Relaxed crystal structures

CuCdAlTe3 (Cm), relaxed in r2SCAN:
{"group": "Cm", "cell": {"a": 14.523, "b": 4.361, "c": 6.237, "beta": 115.31}, "sites": [["Cu", "2a", 0, 0, 0], ["Cd", "2a", 0.3326, 0, 0.3172], ["Al", "2a", 0.6596, 0, 0.6335], ["Te", "2a", 0.1514, 0, 0.8796], ["Te", "2a", 0.5046, 0, 0.2204], ["Te", "2a", 0.8343, 0, 0.6059]]}

CuCdAlTe3 (I-42d), relaxed in r2SCAN:
{"group": "I-42d", "cell": {"a": 6.181, "c": 37.422}, "sites": [["Cd", "4a", 0, 0, 0], ["Cd", "4b", 0, 0, 0.5], ["Cu", "8c", 0, 0, 0.1638], ["Al", "8c", 0, 0, 0.3358], ["Te", "8d", 0.2421, 0.25, 0.125], ["Te", "16e", 0.2458, 0.7476, 0.0474]]}

Cd2TeSe (I-42d), relaxed in r2SCAN:
{"group": "I-42d", "cell": {"a": 6.343, "c": 12.662}, "sites": [["Te", "4a", 0, 0, 0], ["Se", "4b", 0, 0, 0.5], ["Cd", "8d", 0.2719, 0.25, 0.125]]}
